Relaxed structures: Fm-3m Pd(111) on P2/c ScNbO4(110)

11 cells of Pd(111) on 2 of ScNbO4(110), with [2-31] along [1-10]; the film is strained by +4.4% and +0.3% in the plane and −2.0% along its normal. The learned potential PET-MAD placed the film on the substrate, for up to three pairs of terminations. DFT then relaxed up to 6 Å on each side of the interface, with the rest of the substrate held and the rest of the film rigid, and the same atoms of each slab alone.

The interface (Nb20O80Pd66Sc20), relaxed in r2SCAN+rVV10:
186
Lattice="-0.0962 7.4417 0 -10.1778 0 0 0 0 44.8" pbc="T T F"
O -6.346 0.839 6.907
O -1.257 0.839 6.907
O -5.863 4.289 6.964
O -0.774 4.289 6.964
Sc -6.095 6.288 7.544
Sc -1.007 6.288 7.544
Nb -6.355 2.581 7.639
Nb -1.267 2.581 7.639
O -8.081 2.981 8.032
O -2.992 2.981 8.032
O -9.42 6.882 8.141
O -4.331 6.882 8.141
O -5.469 2.303 9.28
O -0.38 2.303 9.28
O -7.075 5.982 9.274
O -1.986 5.982 9.274
Sc -8.775 3.164 9.907
Sc -3.687 3.164 9.907
Nb -8.751 6.907 9.856
Nb -3.662 6.907 9.856
O -7.917 1.176 10.106
O -2.828 1.176 10.106
O -9.678 4.988 10.141
O -4.59 4.988 10.141
O -5.284 7.287 10.931
O -0.195 7.287 10.931
O -7.025 3.673 10.98
O -1.936 3.673 10.98
Sc -6.198 1.618 11.2
Sc -1.109 1.618 11.2
Nb -6.206 5.343 11.208
Nb -1.117 5.343 11.208
O -7.813 6.351 11.714
O -2.724 6.351 11.714
O -9.569 2.643 11.835
O -4.48 2.643 11.835
O -5.443 5.283 12.92
O -0.355 5.283 12.92
O -7.155 1.581 13.015
O -2.066 1.581 13.015
Nb -8.761 2.604 13.53
Nb -3.672 2.604 13.53
Sc -8.809 6.321 13.533
Sc -3.72 6.321 13.533
O -9.7 0.673 13.786
O -4.611 0.673 13.786
O -7.988 4.303 13.752
O -2.899 4.303 13.752
O -5.278 2.946 14.623
O -0.19 2.946 14.623
O -7.086 6.758 14.657
O -1.998 6.758 14.657
Nb -6.217 1.015 14.879
Nb -1.128 1.015 14.879
Sc -6.265 4.74 14.876
Sc -1.176 4.74 14.876
O -7.823 2.038 15.394
O -2.734 2.038 15.394
O -9.631 5.778 15.489
O -4.542 5.778 15.489
O -5.443 0.959 16.592
O -0.354 0.959 16.592
O -7.251 4.699 16.687
O -2.163 4.699 16.687
Sc -8.809 1.997 17.205
Sc -3.72 1.997 17.205
Nb -8.857 5.722 17.201
Nb -3.769 5.722 17.201
O -8.084 7.421 17.424
O -2.995 7.421 17.424
O -9.796 3.791 17.458
O -4.707 3.791 17.458
O -7.086 2.433 18.328
O -1.998 2.433 18.328
O -5.375 6.064 18.294
O -0.286 6.064 18.294
Sc -6.265 0.416 18.548
Sc -1.176 0.416 18.548
Nb -6.313 4.132 18.551
Nb -1.224 4.132 18.551
O -7.919 5.156 19.066
O -2.83 5.156 19.066
O -9.631 1.454 19.16
O -4.542 1.454 19.16
O -5.508 4.092 20.256
O -0.434 4.083 20.256
O -7.254 0.382 20.358
O -2.17 0.378 20.351
Nb -8.861 1.397 20.873
Nb -3.767 1.386 20.87
Sc -8.893 5.119 20.866
Sc -3.788 5.128 20.887
O -8.053 3.077 21.097
O -2.987 3.083 21.102
O -9.882 6.896 21.135
O -4.799 6.892 21.147
O -0.293 1.75 21.949
O -5.367 1.733 21.985
O -7.196 5.537 22.003
O -2.09 5.55 22.003
Sc -6.293 3.548 22.164
Sc -1.249 3.547 22.184
Nb -6.43 7.247 22.23
Nb -1.308 7.257 22.24
O -7.966 0.798 22.779
O -2.851 0.815 22.757
O -9.679 4.498 22.795
O -4.587 4.508 22.869
O -5.746 7.199 23.932
O -0.608 7.259 23.928
O -7.093 3.586 24.031
O -2.021 3.646 24.062
Sc -3.92 0.558 24.448
Nb -8.745 4.211 24.391
Sc -8.959 0.573 24.544
Nb -3.669 4.245 24.499
O -9.552 2.549 24.917
O -4.376 2.483 25.009
O -8.539 6.036 24.959
O -3.371 6.109 25.008
Pd -5.043 1.715 26.912
Pd -9.682 2.959 26.943
Pd -0.421 0.27 27.023
Pd -7.804 0.969 27.019
Pd -2.246 2.305 26.974
Pd -6.923 3.682 26.981
Pd -1.356 4.998 27
Pd -8.78 5.723 26.971
Pd -6.021 6.419 26.968
Pd -3.268 6.986 26.95
Pd -4.196 4.364 27.087
Pd -6.14 0.599 29.143
Pd -3.41 1.188 29.127
Pd -9.919 4.604 29.142
Pd -0.644 1.916 29.192
Pd -8.073 2.591 29.195
Pd -5.317 3.245 29.238
Pd -2.53 3.913 29.208
Pd -7.16 5.308 29.18
Pd -4.425 5.97 29.232
Pd -1.656 6.609 29.208
Pd -9.065 7.309 29.205
Pd -8.356 4.21 31.349
Pd -7.449 6.916 31.342
Pd -4.595 0.15 31.364
Pd -1.834 0.805 31.36
Pd -9.248 1.491 31.371
Pd -6.491 2.155 31.377
Pd -3.706 2.82 31.36
Pd -0.929 3.524 31.366
Pd -5.596 4.867 31.396
Pd -2.827 5.532 31.374
Pd -10.228 6.217 31.371
Pd -0.256 0.389 33.541
Pd -7.667 1.066 33.541
Pd -4.9 1.742 33.541
Pd -2.133 2.419 33.541
Pd -9.544 3.095 33.541
Pd -6.777 3.772 33.541
Pd -4.01 4.448 33.541
Pd -1.242 5.125 33.541
Pd -8.653 5.801 33.541
Pd -5.886 6.478 33.541
Pd -3.119 7.154 33.541
Pd -6.089 0.642 35.708
Pd -3.322 1.319 35.708
Pd -0.555 1.995 35.708
Pd -7.966 2.672 35.708
Pd -5.199 3.348 35.708
Pd -2.432 4.025 35.708
Pd -9.843 4.701 35.708
Pd -7.076 5.378 35.708
Pd -4.309 6.054 35.708
Pd -1.542 6.731 35.708
Pd -8.952 7.407 35.708
Pd -4.511 0.218 37.909
Pd -1.744 0.895 37.909
Pd -9.154 1.571 37.909
Pd -6.387 2.248 37.909
Pd -3.62 2.925 37.909
Pd -0.853 3.601 37.909
Pd -8.264 4.277 37.909
Pd -5.497 4.954 37.909
Pd -2.73 5.63 37.909
Pd -10.141 6.307 37.909
Pd -7.374 6.984 37.909

The strained slab of Fm-3m Pd(111) alone (Pd66), relaxed in r2SCAN+rVV10:
66
Lattice="-0.0962 7.4417 0 -10.1778 0 0 0 0 24" pbc="T T F"
Pd -0.367 0.298 6.54
Pd -7.779 0.976 6.541
Pd -5.012 1.65 6.54
Pd -2.246 2.327 6.54
Pd -9.656 3.004 6.54
Pd -6.89 3.68 6.54
Pd -4.122 4.356 6.54
Pd -1.353 5.035 6.54
Pd -8.764 5.713 6.54
Pd -5.998 6.385 6.541
Pd -3.232 7.062 6.54
Pd -6.196 0.557 8.744
Pd -3.429 1.233 8.744
Pd -0.662 1.91 8.743
Pd -8.072 2.586 8.743
Pd -5.306 3.262 8.743
Pd -2.538 3.939 8.743
Pd -9.948 4.616 8.743
Pd -7.182 5.291 8.743
Pd -4.415 5.968 8.743
Pd -1.648 6.645 8.743
Pd -9.059 7.322 8.743
Pd -4.613 0.135 10.916
Pd -1.847 0.812 10.916
Pd -9.257 1.488 10.916
Pd -6.49 2.165 10.917
Pd -3.722 2.842 10.916
Pd -0.956 3.519 10.916
Pd -8.366 4.195 10.917
Pd -5.599 4.871 10.916
Pd -2.832 5.548 10.916
Pd -10.243 6.225 10.917
Pd -7.476 6.9 10.916
Pd -0.265 0.389 13.093
Pd -7.675 1.065 13.093
Pd -4.908 1.742 13.093
Pd -2.141 2.418 13.093
Pd -9.552 3.095 13.093
Pd -6.785 3.772 13.093
Pd -4.018 4.448 13.093
Pd -1.251 5.125 13.093
Pd -8.662 5.801 13.093
Pd -5.895 6.478 13.093
Pd -3.128 7.154 13.093
Pd -6.098 0.642 15.259
Pd -3.331 1.319 15.259
Pd -0.564 1.995 15.259
Pd -7.974 2.672 15.259
Pd -5.207 3.348 15.259
Pd -2.44 4.025 15.259
Pd -9.851 4.701 15.259
Pd -7.084 5.378 15.259
Pd -4.317 6.054 15.259
Pd -1.55 6.731 15.259
Pd -8.961 7.407 15.259
Pd -4.519 0.218 17.46
Pd -1.752 0.895 17.46
Pd -9.163 1.571 17.46
Pd -6.396 2.248 17.46
Pd -3.629 2.924 17.46
Pd -0.862 3.601 17.46
Pd -8.273 4.277 17.46
Pd -5.505 4.954 17.46
Pd -2.739 5.63 17.46
Pd -10.149 6.307 17.46
Pd -7.382 6.984 17.46
